Relaxed structures from a DFT study of Ti on Mo's site beside an adatom of H in free-standing monolayer 2H-MoS2

They can include metastable forms and reference structures, such as a clean host or a free molecule. Learned potentials proposed many of the starting structures, and made any amorphous part.

A slab (HMo35S72Ti, charge +2, net moment 1 μB), relaxed in r2SCAN+rVV10:
109
Lattice="19.0338 0 0 -9.5169 16.4837 0 0 0 19" pbc="T T F"
S 3.179 1.834 7.325
S 6.353 1.833 7.316
S 9.515 1.832 7.315
S 12.678 1.834 7.325
S 15.848 1.833 7.33
S 0.006 1.875 7.336
S -1.594 4.611 7.316
S 1.597 4.614 7.317
S 4.764 4.584 7.316
S 7.932 4.578 7.315
S 11.098 4.577 7.315
S 14.264 4.584 7.315
S -3.176 7.333 7.313
S 0 7.341 7.313
S 3.176 7.337 7.315
S 6.345 7.322 7.315
S 9.514 7.321 7.315
S 12.687 7.324 7.311
S -4.753 10.066 7.313
S -1.581 10.075 7.312
S 1.587 10.075 7.316
S 4.752 10.063 7.32
S 7.928 10.061 7.326
S 11.103 10.059 7.316
S -6.32 12.796 7.316
S -3.158 12.812 7.313
S 0.003 12.819 7.316
S 3.166 12.816 7.326
S 6.318 12.785 7.325
S 9.513 12.807 7.33
S -7.888 15.549 7.336
S -4.722 15.558 7.317
S -1.574 15.564 7.314
S 1.576 15.566 7.32
S 4.715 15.562 7.325
S 7.912 15.556 7.442
Ti 0.074 0.041 8.865
Mo 6.366 0.002 8.873
Mo 9.515 0.001 8.876
Mo 12.663 0.001 8.887
Mo 15.758 0.012 8.897
Mo 4.76 2.747 8.873
Mo 7.933 2.748 8.873
Mo 11.092 2.749 8.876
Mo -1.593 2.795 8.874
Mo 1.6 2.798 8.874
Mo 14.268 2.756 8.88
Mo -0.001 5.514 8.873
Mo 3.186 5.51 8.874
Mo 6.348 5.495 8.874
Mo 9.515 5.492 8.873
Mo 12.682 5.498 8.872
Mo 15.847 5.507 8.872
Mo -1.587 8.248 8.871
Mo 1.587 8.248 8.874
Mo 4.759 8.238 8.877
Mo 7.928 8.23 8.877
Mo 11.104 8.233 8.872
Mo 14.274 8.24 8.871
Mo -3.166 10.984 8.871
Mo 0.001 10.989 8.874
Mo 3.168 10.982 8.88
Mo 6.333 10.965 8.887
Mo 9.522 10.977 8.881
Mo 12.694 10.969 8.872
Mo 7.89 13.64 8.896
Mo -7.892 13.705 8.874
Mo -4.741 13.725 8.873
Mo -1.579 13.732 8.874
Mo 1.579 13.735 8.879
Mo 4.748 13.73 8.888
Mo -6.293 16.469 8.874
S 7.906 15.553 10.342
S 3.18 1.835 10.422
S 6.352 1.833 10.43
S 9.511 1.834 10.435
S 12.672 1.843 10.437
S 0.006 1.877 10.412
S 15.845 1.854 10.435
S -1.594 4.612 10.429
S 1.596 4.614 10.428
S 4.765 4.583 10.43
S 7.932 4.578 10.431
S 11.097 4.581 10.432
S 14.263 4.593 10.432
S -3.176 7.334 10.429
S -0.002 7.341 10.431
S 3.174 7.334 10.434
S 6.345 7.318 10.435
S 9.517 7.318 10.432
S 12.688 7.324 10.431
S -4.752 10.065 10.43
S -1.584 10.074 10.432
S 1.582 10.072 10.435
S 4.746 10.055 10.441
S 7.933 10.051 10.437
S 11.11 10.054 10.433
S -6.318 12.795 10.43
S -3.159 12.81 10.431
S -0.002 12.816 10.435
S 3.159 12.812 10.439
S 9.529 12.795 10.436
S -7.887 15.548 10.413
S -4.722 15.557 10.429
S -1.577 15.564 10.434
S 1.565 15.564 10.441
S 6.308 12.774 10.457
S 4.701 15.558 10.457
H 7.78 15.477 11.689

A slab (HMo35S72Ti, charge +2, net moment 3 μB), relaxed in r2SCAN+rVV10:
109
Lattice="19.0338 0 0 -9.5169 16.4837 0 0 0 19" pbc="T T F"
S 3.176 1.832 7.328
S 6.351 1.834 7.316
S 9.515 1.832 7.313
S 12.678 1.834 7.322
S 15.853 1.837 7.331
S 0.008 1.872 7.334
S -1.594 4.607 7.312
S 1.595 4.611 7.312
S 4.765 4.582 7.316
S 7.93 4.578 7.314
S 11.098 4.578 7.314
S 14.266 4.582 7.315
S -3.176 7.332 7.312
S 0.001 7.336 7.314
S 3.175 7.333 7.314
S 6.345 7.323 7.313
S 9.514 7.321 7.315
S 12.686 7.324 7.31
S -4.754 10.066 7.313
S -1.583 10.074 7.311
S 1.586 10.075 7.313
S 4.755 10.064 7.319
S 7.928 10.061 7.323
S 11.102 10.062 7.316
S -6.323 12.798 7.312
S -3.163 12.815 7.314
S 0.002 12.818 7.313
S 3.167 12.816 7.324
S 6.322 12.79 7.32
S 9.518 12.809 7.331
S -7.89 15.553 7.335
S -4.725 15.558 7.312
S -1.578 15.565 7.313
S 1.577 15.568 7.318
S 4.722 15.563 7.32
S 7.916 15.559 7.432
Ti 0.079 0.044 8.878
Mo 6.36 0.002 8.874
Mo 9.513 0.001 8.874
Mo 12.668 0.001 8.884
Mo 15.762 0.01 8.896
Mo 4.761 2.748 8.875
Mo 7.935 2.746 8.873
Mo 11.093 2.749 8.875
Mo -1.594 2.799 8.877
Mo 1.601 2.805 8.877
Mo 14.266 2.756 8.88
Mo -0.001 5.507 8.873
Mo 3.183 5.506 8.874
Mo 6.347 5.497 8.873
Mo 9.514 5.492 8.872
Mo 12.683 5.499 8.872
Mo 15.851 5.504 8.872
Mo -1.587 8.247 8.871
Mo 1.587 8.248 8.873
Mo 4.758 8.236 8.875
Mo 7.928 8.231 8.876
Mo 11.105 8.233 8.872
Mo 14.272 8.239 8.87
Mo -3.167 10.984 8.871
Mo 0 10.988 8.872
Mo 3.169 10.982 8.877
Mo 6.336 10.969 8.885
Mo 9.52 10.975 8.881
Mo 12.693 10.973 8.873
Mo 7.89 13.644 8.896
Mo -7.889 13.702 8.878
Mo -4.747 13.728 8.874
Mo -1.579 13.733 8.873
Mo 1.579 13.736 8.877
Mo 4.751 13.731 8.885
Mo -6.287 16.466 8.878
S 7.909 15.555 10.345
S 3.179 1.834 10.426
S 6.352 1.834 10.432
S 9.513 1.833 10.435
S 12.672 1.841 10.437
S 0.009 1.881 10.425
S 15.848 1.856 10.436
S -1.594 4.612 10.436
S 1.595 4.615 10.437
S 4.765 4.583 10.432
S 7.931 4.578 10.431
S 11.098 4.581 10.431
S 14.264 4.591 10.433
S -3.176 7.334 10.429
S -0.001 7.338 10.43
S 3.173 7.332 10.433
S 6.344 7.32 10.436
S 9.517 7.318 10.431
S 12.687 7.324 10.432
S -4.752 10.065 10.43
S -1.585 10.073 10.431
S 1.582 10.073 10.434
S 4.748 10.056 10.438
S 7.931 10.052 10.438
S 11.109 10.056 10.434
S -6.319 12.795 10.437
S -3.162 12.813 10.431
S -0.001 12.816 10.434
S 3.159 12.812 10.436
S 9.532 12.796 10.437
S -7.883 15.549 10.426
S -4.721 15.556 10.438
S -1.579 15.564 10.433
S 1.567 15.566 10.438
S 6.309 12.778 10.458
S 4.704 15.558 10.458
H 7.772 15.474 11.69

A slab (HMo35S72Ti, charge +2, net moment 1 μB), relaxed in r2SCAN+rVV10:
109
Lattice="19.0338 0 0 -9.5169 16.4837 0 0 0 19" pbc="T T F"
S 6.349 1.839 7.736
S 9.517 1.835 7.726
S 12.685 1.839 7.735
S 4.763 4.582 7.745
S 7.931 4.583 7.729
S 11.103 4.583 7.729
S 14.272 4.582 7.744
S -3.171 7.329 7.736
S 3.172 7.329 7.737
S 6.346 7.326 7.728
S 9.517 7.326 7.726
S 12.689 7.327 7.727
S -4.75 10.066 7.727
S -1.583 10.068 7.731
S 1.585 10.068 7.732
S 4.752 10.065 7.727
S 7.93 10.069 7.727
S 11.105 10.07 7.727
S -6.322 12.804 7.731
S -3.16 12.816 7.727
S 0.001 12.815 7.726
S 3.162 12.816 7.727
S 6.324 12.804 7.731
S 9.518 12.824 7.74
S -4.737 15.568 7.736
S -1.58 15.568 7.727
S 1.581 15.568 7.727
S 4.738 15.567 7.736
S 3.167 1.846 7.767
S 15.869 1.846 7.766
S 0.001 1.86 7.847
S -1.592 4.589 7.769
S 1.594 4.588 7.77
S 0.001 7.319 7.751
S -7.913 15.561 7.763
S 7.916 15.562 7.763
Ti 0.002 0.001 9.287
Mo 6.362 0.005 9.289
Mo 9.517 0.001 9.284
Mo 12.673 0.005 9.288
Mo 4.767 2.749 9.306
Mo 14.268 2.749 9.304
Mo 7.938 2.751 9.287
Mo 11.097 2.751 9.286
Mo 0.001 5.5 9.321
Mo 3.188 5.511 9.308
Mo 6.353 5.502 9.291
Mo 9.517 5.497 9.284
Mo 12.682 5.502 9.29
Mo 15.847 5.512 9.306
Mo -4.759 8.243 9.288
Mo -1.587 8.246 9.297
Mo 1.589 8.246 9.297
Mo 4.76 8.242 9.289
Mo 7.932 8.241 9.284
Mo 11.104 8.241 9.283
Mo -3.166 10.987 9.285
Mo 0.001 10.987 9.287
Mo 3.168 10.987 9.286
Mo 6.34 10.975 9.284
Mo 9.517 10.992 9.284
Mo 12.696 10.975 9.284
Mo -7.895 13.709 9.289
Mo -4.743 13.732 9.287
Mo -1.579 13.734 9.284
Mo 1.581 13.734 9.284
Mo 4.744 13.732 9.287
Mo 7.896 13.709 9.289
Mo -6.309 16.475 9.302
Mo 6.31 16.474 9.301
Mo 1.631 2.788 9.352
Mo 17.405 2.789 9.351
S 6.367 1.833 10.85
S 9.518 1.832 10.844
S 12.669 1.833 10.849
S 7.938 4.583 10.845
S 11.097 4.584 10.844
S 6.352 7.332 10.846
S 9.518 7.327 10.84
S 12.683 7.332 10.845
S -4.753 10.069 10.843
S -1.585 10.079 10.848
S 1.586 10.079 10.848
S 4.754 10.07 10.843
S 7.931 10.069 10.839
S 11.105 10.069 10.839
S -6.32 12.798 10.841
S -3.158 12.816 10.843
S 0.001 12.818 10.843
S 3.16 12.816 10.843
S 6.322 12.799 10.841
S 9.518 12.816 10.834
S -7.891 15.546 10.835
S 7.892 15.546 10.833
S -4.725 15.558 10.847
S -1.576 15.565 10.843
S 1.577 15.565 10.842
S 4.727 15.558 10.847
S 3.209 1.83 10.873
S 15.827 1.831 10.871
S -1.616 4.633 10.881
S 1.617 4.632 10.882
S 4.78 4.589 10.856
S 14.255 4.589 10.854
S -3.181 7.346 10.855
S 0 7.343 10.861
S 3.182 7.346 10.856
S 0 2.049 11.041
H -0.004 0.677 11.274

A slab (HMo35S72Ti, net moment 1 μB), relaxed in r2SCAN+rVV10:
109
Lattice="19.0338 0 0 -9.5169 16.4837 0 0 0 19" pbc="T T F"
S 3.171 1.829 7.335
S 6.347 1.83 7.326
S 9.515 1.831 7.327
S 12.682 1.83 7.335
S 15.85 1.838 7.334
S 0.01 1.873 7.34
S -1.592 4.599 7.328
S 1.593 4.611 7.323
S 4.76 4.579 7.326
S 7.93 4.577 7.327
S 11.1 4.577 7.327
S 14.27 4.583 7.328
S -3.173 7.332 7.322
S 0 7.338 7.323
S 3.174 7.334 7.324
S 6.344 7.323 7.327
S 9.515 7.322 7.327
S 12.688 7.324 7.326
S -4.752 10.067 7.322
S -1.582 10.074 7.323
S 1.586 10.075 7.325
S 4.753 10.065 7.328
S 7.927 10.065 7.335
S 11.105 10.065 7.328
S -6.328 12.803 7.328
S -3.16 12.812 7.322
S 0.003 12.818 7.325
S 3.167 12.816 7.332
S 6.327 12.794 7.331
S 9.518 12.806 7.334
S -7.888 15.553 7.34
S -4.726 15.555 7.323
S -1.577 15.563 7.324
S 1.578 15.565 7.328
S 4.728 15.564 7.331
S 7.918 15.559 7.425
Ti 0.06 0.033 8.871
Mo 15.782 0.021 8.898
Mo 4.759 2.746 8.882
Mo 7.93 2.746 8.883
Mo 11.096 2.748 8.886
Mo -1.598 2.773 8.884
Mo 1.594 2.796 8.882
Mo 14.268 2.755 8.889
Mo -3.178 5.509 8.882
Mo 0.001 5.514 8.881
Mo 3.179 5.508 8.882
Mo 6.344 5.493 8.883
Mo 9.515 5.492 8.883
Mo 12.685 5.495 8.883
Mo -4.757 8.241 8.881
Mo -1.586 8.247 8.881
Mo 1.586 8.248 8.882
Mo 4.757 8.239 8.884
Mo 7.929 8.233 8.886
Mo 11.103 8.236 8.883
Mo -6.334 10.975 8.882
Mo -3.167 10.985 8.881
Mo 0.002 10.989 8.882
Mo 3.169 10.983 8.886
Mo 6.33 10.971 8.892
Mo 9.522 10.977 8.889
Mo -7.913 13.711 8.884
Mo -4.74 13.725 8.881
Mo -1.58 13.731 8.882
Mo 1.58 13.734 8.886
Mo 4.748 13.729 8.891
Mo 7.91 13.655 8.898
Mo -6.297 16.463 8.882
Mo -3.156 16.48 8.882
Mo -0.002 16.482 8.884
Mo 3.151 16.478 8.892
S 7.914 15.557 10.34
S 3.171 1.829 10.428
S 6.346 1.83 10.438
S 9.512 1.831 10.441
S 12.677 1.836 10.443
S 0.01 1.874 10.423
S 15.85 1.854 10.445
S -1.591 4.602 10.436
S 1.592 4.611 10.44
S 4.759 4.579 10.438
S 7.929 4.576 10.438
S 11.099 4.58 10.44
S 14.27 4.59 10.44
S -3.172 7.334 10.439
S -0.001 7.338 10.44
S 3.172 7.332 10.441
S 6.343 7.32 10.441
S 9.517 7.32 10.44
S 12.69 7.325 10.438
S -4.75 10.067 10.439
S -1.584 10.073 10.438
S 1.583 10.073 10.441
S 4.747 10.059 10.446
S 7.93 10.058 10.443
S 11.111 10.061 10.44
S -6.326 12.803 10.436
S -3.161 12.812 10.439
S -0.001 12.816 10.441
S 3.162 12.813 10.443
S 9.531 12.798 10.445
S -7.887 15.553 10.423
S -4.726 15.555 10.44
S -1.58 15.562 10.44
S 1.569 15.563 10.446
S 6.318 12.786 10.456
S 4.717 15.56 10.456
H 7.742 15.457 11.678

A slab (HMo35S72Ti, net moment 1 μB), relaxed in r2SCAN+rVV10:
109
Lattice="19.0338 0 0 -9.5169 16.4837 0 0 0 19" pbc="T T F"
S 9.517 1.833 7.747
S 7.93 4.58 7.749
S 11.103 4.58 7.747
S 6.343 7.325 7.749
S 9.516 7.327 7.745
S 12.69 7.325 7.746
S -4.751 10.067 7.744
S -1.581 10.065 7.748
S 1.584 10.065 7.75
S 4.752 10.067 7.747
S 7.93 10.074 7.745
S 11.103 10.074 7.743
S -6.319 12.808 7.741
S -3.163 12.817 7.744
S 0.001 12.815 7.744
S 3.164 12.817 7.746
S 6.319 12.807 7.744
S -1.581 15.567 7.744
S 1.583 15.566 7.745
S 3.171 1.842 7.78
S 6.345 1.835 7.756
S 12.69 1.834 7.755
S 15.865 1.841 7.779
S 0.001 1.853 7.83
S -1.588 4.57 7.783
S 1.59 4.571 7.785
S 4.758 4.581 7.763
S 14.276 4.58 7.76
S -3.169 7.323 7.753
S 0.001 7.312 7.767
S 3.17 7.323 7.757
S 9.517 12.837 7.763
S -7.92 15.562 7.781
S -4.748 15.573 7.754
S 4.749 15.573 7.756
S 7.921 15.562 7.781
Ti 0.001 0.029 9.313
Mo 3.198 0.01 9.323
Mo 15.838 0.01 9.323
Mo 7.935 2.75 9.306
Mo 11.1 2.75 9.305
Mo 4.769 2.752 9.325
Mo 14.266 2.752 9.323
Mo -3.18 5.506 9.322
Mo 0.001 5.493 9.335
Mo 3.181 5.506 9.325
Mo 6.35 5.498 9.31
Mo 9.517 5.497 9.302
Mo 12.684 5.498 9.306
Mo -4.758 8.242 9.303
Mo -1.586 8.241 9.312
Mo 1.587 8.241 9.314
Mo 4.758 8.242 9.307
Mo 7.93 8.244 9.301
Mo 11.104 8.244 9.299
Mo -6.338 10.98 9.299
Mo -3.166 10.985 9.301
Mo 0.001 10.986 9.304
Mo 3.167 10.985 9.304
Mo 6.339 10.98 9.303
Mo 9.517 10.993 9.301
Mo -7.881 13.711 9.307
Mo -4.743 13.732 9.304
Mo -1.58 13.734 9.3
Mo 1.582 13.734 9.302
Mo 4.745 13.732 9.306
Mo 7.882 13.712 9.309
Mo -3.157 16.48 9.307
Mo 0.001 16.482 9.302
Mo 3.159 16.48 9.307
Mo 1.626 2.76 9.363
Mo 17.41 2.76 9.362
S 9.518 12.827 10.847
S 3.211 1.829 10.896
S 6.363 1.828 10.867
S 9.518 1.83 10.86
S 12.673 1.829 10.866
S 15.824 1.83 10.895
S -1.611 4.613 10.894
S 1.611 4.612 10.896
S 4.774 4.589 10.875
S 7.937 4.581 10.862
S 11.098 4.582 10.86
S 14.26 4.589 10.872
S -3.179 7.339 10.87
S 0 7.335 10.876
S 3.179 7.339 10.873
S 6.35 7.331 10.862
S 9.518 7.33 10.856
S 12.686 7.331 10.859
S -4.753 10.07 10.857
S -1.584 10.075 10.862
S 1.584 10.075 10.864
S 4.754 10.071 10.86
S 7.932 10.074 10.857
S 11.104 10.073 10.855
S -6.314 12.8 10.863
S -3.16 12.815 10.858
S 0 12.818 10.859
S 3.161 12.816 10.861
S 6.316 12.801 10.866
S -7.891 15.542 10.858
S 7.894 15.543 10.859
S -4.733 15.561 10.867
S -1.577 15.562 10.861
S 1.578 15.563 10.862
S 4.735 15.563 10.868
S 0.001 2.019 11.044
H 0.006 0.633 11.259

A slab (HMo35S72Ti, charge +1), relaxed in r2SCAN+rVV10:
109
Lattice="19.0338 0 0 -9.5169 16.4837 0 0 0 19" pbc="T T F"
S 3.182 1.836 7.327
S 6.35 1.831 7.326
S 9.513 1.832 7.325
S 12.678 1.832 7.333
S 15.85 1.836 7.336
S 0.006 1.877 7.339
S -1.592 4.61 7.326
S 1.597 4.605 7.327
S 4.762 4.583 7.326
S 7.93 4.578 7.323
S 11.097 4.577 7.324
S 14.266 4.584 7.323
S -3.175 7.333 7.321
S 0.001 7.339 7.321
S 3.174 7.334 7.323
S 6.344 7.321 7.326
S 9.513 7.321 7.324
S 12.686 7.324 7.321
S -4.753 10.067 7.321
S -1.582 10.075 7.322
S 1.586 10.074 7.325
S 4.751 10.062 7.329
S 7.927 10.062 7.334
S 11.103 10.062 7.324
S -6.319 12.798 7.326
S -3.159 12.814 7.321
S 0.001 12.818 7.325
S 3.164 12.815 7.334
S 6.316 12.784 7.33
S 9.516 12.808 7.337
S -7.887 15.548 7.34
S -4.729 15.563 7.327
S -1.578 15.564 7.322
S 1.573 15.565 7.328
S 4.714 15.561 7.33
S 7.917 15.558 7.451
Mo 3.21 -0.001 8.882
Mo 9.513 0 8.884
Mo 15.76 0.012 8.899
Ti 0.088 0.051 8.874
Mo 4.762 2.749 8.882
Mo 7.931 2.749 8.882
Mo 11.093 2.749 8.884
Mo -1.592 2.791 8.881
Mo 1.604 2.778 8.882
Mo 14.268 2.757 8.887
Mo 0.002 5.514 8.881
Mo 3.181 5.51 8.882
Mo 6.346 5.492 8.882
Mo 9.514 5.492 8.881
Mo 12.683 5.496 8.88
Mo 15.849 5.506 8.88
Mo -1.586 8.247 8.88
Mo 1.586 8.246 8.882
Mo 4.757 8.237 8.885
Mo 7.928 8.232 8.885
Mo 11.102 8.234 8.88
Mo 14.274 8.24 8.879
Mo -3.167 10.985 8.88
Mo 0.001 10.989 8.882
Mo 3.167 10.982 8.888
Mo 6.331 10.966 8.894
Mo 9.522 10.977 8.888
Mo 12.694 10.971 8.88
Mo 7.889 13.641 8.899
Mo -7.893 13.708 8.881
Mo -4.74 13.727 8.881
Mo -1.581 13.733 8.882
Mo 1.578 13.734 8.887
Mo 4.746 13.728 8.893
Mo -3.153 16.482 8.882
Mo 3.145 16.482 8.893
S 7.91 15.555 10.335
S 3.183 1.837 10.437
S 6.35 1.831 10.438
S 9.51 1.833 10.441
S 12.674 1.84 10.443
S 0.005 1.879 10.425
S 15.848 1.853 10.44
S -1.592 4.61 10.435
S 1.596 4.605 10.435
S 4.762 4.582 10.438
S 7.931 4.578 10.44
S 11.097 4.58 10.439
S 14.265 4.591 10.439
S -3.175 7.334 10.437
S -0.001 7.339 10.44
S 3.172 7.332 10.443
S 6.344 7.318 10.442
S 9.516 7.319 10.439
S 12.688 7.324 10.437
S -4.752 10.066 10.437
S -1.585 10.073 10.439
S 1.581 10.072 10.443
S 4.745 10.055 10.448
S 7.932 10.054 10.444
S 11.109 10.057 10.44
S -6.318 12.798 10.436
S -3.161 12.812 10.44
S -0.003 12.816 10.442
S 3.158 12.811 10.445
S 9.529 12.798 10.44
S -7.886 15.547 10.424
S -4.729 15.562 10.436
S -1.58 15.563 10.442
S 1.564 15.564 10.448
S 6.308 12.777 10.462
S 4.704 15.558 10.461
H 7.772 15.473 11.679

A slab (HMo35S72Ti, charge +1, net moment 2 μB), relaxed in r2SCAN+rVV10:
109
Lattice="19.0338 0 0 -9.5169 16.4837 0 0 0 19" pbc="T T F"
S 3.184 1.837 7.325
S 6.35 1.831 7.325
S 9.513 1.832 7.325
S 12.68 1.833 7.334
S 15.852 1.835 7.339
S 0.002 1.873 7.336
S -1.59 4.607 7.325
S 1.596 4.597 7.328
S 4.761 4.583 7.325
S 7.931 4.578 7.323
S 11.098 4.577 7.324
S 14.267 4.584 7.324
S -3.174 7.331 7.322
S 0.001 7.336 7.321
S 3.174 7.332 7.322
S 6.344 7.321 7.325
S 9.513 7.321 7.325
S 12.687 7.324 7.322
S -4.754 10.068 7.322
S -1.582 10.074 7.322
S 1.586 10.073 7.325
S 4.752 10.063 7.328
S 7.929 10.063 7.333
S 11.104 10.062 7.324
S -6.32 12.801 7.324
S -3.162 12.815 7.322
S 0.001 12.819 7.325
S 3.166 12.816 7.333
S 6.318 12.787 7.326
S 9.516 12.81 7.339
S -7.893 15.547 7.337
S -4.737 15.566 7.328
S -1.579 15.565 7.322
S 1.574 15.566 7.328
S 4.718 15.562 7.327
S 7.922 15.562 7.443
Mo 3.202 0.007 8.884
Mo 9.512 0 8.884
Mo 15.759 0.01 8.9
Ti 0.095 0.054 8.882
Mo 4.764 2.75 8.882
Mo 7.93 2.749 8.882
Mo 11.094 2.748 8.884
Mo -1.589 2.792 8.884
Mo 1.606 2.767 8.884
Mo 14.268 2.758 8.888
Mo 0.002 5.511 8.882
Mo 3.18 5.509 8.882
Mo 6.347 5.492 8.882
Mo 9.514 5.492 8.881
Mo 12.683 5.497 8.881
Mo 15.851 5.504 8.881
Mo -4.759 8.241 8.879
Mo -1.586 8.247 8.88
Mo 1.587 8.244 8.882
Mo 4.757 8.237 8.884
Mo 7.927 8.232 8.885
Mo 11.103 8.234 8.881
Mo -3.167 10.985 8.88
Mo 0.001 10.989 8.882
Mo 3.168 10.982 8.886
Mo 6.332 10.968 8.893
Mo 9.524 10.976 8.888
Mo 12.693 10.974 8.881
Mo 7.887 13.641 8.899
Mo -7.89 13.709 8.884
Mo -4.742 13.728 8.882
Mo -1.583 13.734 8.882
Mo 1.578 13.735 8.886
Mo 4.75 13.731 8.893
Mo -3.155 16.481 8.882
Mo 3.148 16.481 8.893
S 7.916 15.558 10.336
S 3.186 1.838 10.441
S 6.35 1.831 10.438
S 9.51 1.833 10.441
S 12.675 1.84 10.443
S 0.003 1.879 10.435
S 15.849 1.852 10.442
S -1.59 4.611 10.44
S 1.596 4.599 10.436
S 4.762 4.583 10.439
S 7.931 4.578 10.44
S 11.098 4.58 10.439
S 14.266 4.592 10.441
S -3.174 7.333 10.437
S 0 7.337 10.44
S 3.172 7.33 10.443
S 6.343 7.318 10.441
S 9.516 7.32 10.439
S 12.689 7.325 10.438
S -4.752 10.067 10.437
S -1.584 10.073 10.439
S 1.582 10.071 10.442
S 4.746 10.056 10.447
S 7.932 10.055 10.443
S 11.11 10.057 10.441
S -6.317 12.799 10.441
S -3.162 12.813 10.44
S -0.003 12.817 10.442
S 3.159 12.812 10.444
S 9.529 12.799 10.441
S -7.887 15.545 10.434
S -4.734 15.565 10.437
S -1.581 15.564 10.443
S 1.565 15.564 10.447
S 6.309 12.778 10.464
S 4.705 15.558 10.464
H 7.765 15.467 11.679

A slab (HMo35S72Ti, charge +1), relaxed in r2SCAN+rVV10:
109
Lattice="19.0338 0 0 -9.5169 16.4837 0 0 0 19" pbc="T T F"
S 6.347 1.835 7.741
S 9.516 1.834 7.732
S 12.687 1.838 7.739
S 4.761 4.582 7.747
S 7.932 4.582 7.732
S 11.103 4.582 7.734
S 14.273 4.583 7.748
S -3.171 7.328 7.742
S 3.173 7.327 7.738
S 6.346 7.325 7.731
S 9.517 7.327 7.73
S 12.69 7.327 7.733
S -4.751 10.068 7.733
S -1.583 10.068 7.736
S 1.583 10.067 7.734
S 4.752 10.066 7.729
S 7.932 10.072 7.73
S 11.105 10.072 7.732
S -6.318 12.806 7.736
S -3.163 12.817 7.733
S -0.001 12.816 7.731
S 3.161 12.815 7.729
S 6.321 12.802 7.729
S 9.52 12.829 7.747
S -4.746 15.574 7.746
S -1.582 15.567 7.73
S 1.578 15.567 7.73
S 4.735 15.565 7.737
S 3.174 1.845 7.767
S 15.868 1.843 7.768
S -0.002 1.859 7.839
S -1.59 4.589 7.772
S 1.595 4.576 7.771
S 0.001 7.319 7.753
S -7.915 15.557 7.768
S 7.918 15.561 7.772
Ti 0.026 0.013 9.294
Mo 3.195 0.012 9.311
Mo 9.517 0 9.288
Mo 12.671 0.004 9.291
Mo 11.098 2.749 9.29
Mo 14.269 2.749 9.307
Mo 4.773 2.754 9.31
Mo 7.936 2.753 9.291
Mo 17.409 2.788 9.349
Mo 0.006 5.499 9.321
Mo 3.184 5.512 9.308
Mo 6.352 5.498 9.293
Mo 9.518 5.498 9.288
Mo 12.683 5.502 9.294
Mo 15.848 5.509 9.31
Mo -4.759 8.243 9.293
Mo -1.587 8.246 9.3
Mo 1.589 8.243 9.299
Mo 4.761 8.242 9.29
Mo 7.931 8.243 9.286
Mo 11.104 8.242 9.288
Mo -6.34 10.979 9.29
Mo -3.166 10.986 9.291
Mo 0.002 10.987 9.29
Mo 3.167 10.986 9.288
Mo 6.338 10.975 9.286
Mo 9.519 10.993 9.288
Mo -7.888 13.707 9.297
Mo -4.741 13.733 9.294
Mo -1.581 13.736 9.289
Mo 1.58 13.732 9.287
Mo 4.744 13.729 9.289
Mo 7.887 13.708 9.292
Mo -3.156 16.482 9.295
Mo 6.305 16.471 9.301
Mo 1.631 2.763 9.353
S 9.516 1.832 10.846
S 7.938 4.583 10.848
S 11.097 4.582 10.847
S 6.35 7.33 10.847
S 9.516 7.328 10.843
S 12.684 7.331 10.849
S -4.753 10.071 10.848
S 1.586 10.076 10.85
S 4.754 10.069 10.845
S 7.931 10.071 10.842
S 11.103 10.07 10.845
S -3.159 12.816 10.848
S 0.001 12.818 10.846
S 3.16 12.814 10.845
S 6.317 12.797 10.847
S 9.517 12.821 10.837
S -7.892 15.542 10.847
S 7.892 15.545 10.831
S -1.576 15.565 10.849
S 1.576 15.564 10.845
S 4.725 15.556 10.849
S 3.217 1.833 10.883
S 6.365 1.831 10.852
S 12.671 1.831 10.851
S 15.83 1.827 10.87
S -1.61 4.629 10.881
S 1.618 4.619 10.88
S 4.777 4.592 10.858
S 14.257 4.588 10.859
S -3.18 7.344 10.859
S 0.003 7.341 10.863
S 3.182 7.343 10.857
S -1.583 10.078 10.852
S -6.315 12.799 10.85
S -4.732 15.564 10.853
S 0.005 2.039 11.039
H -0.029 0.666 11.271
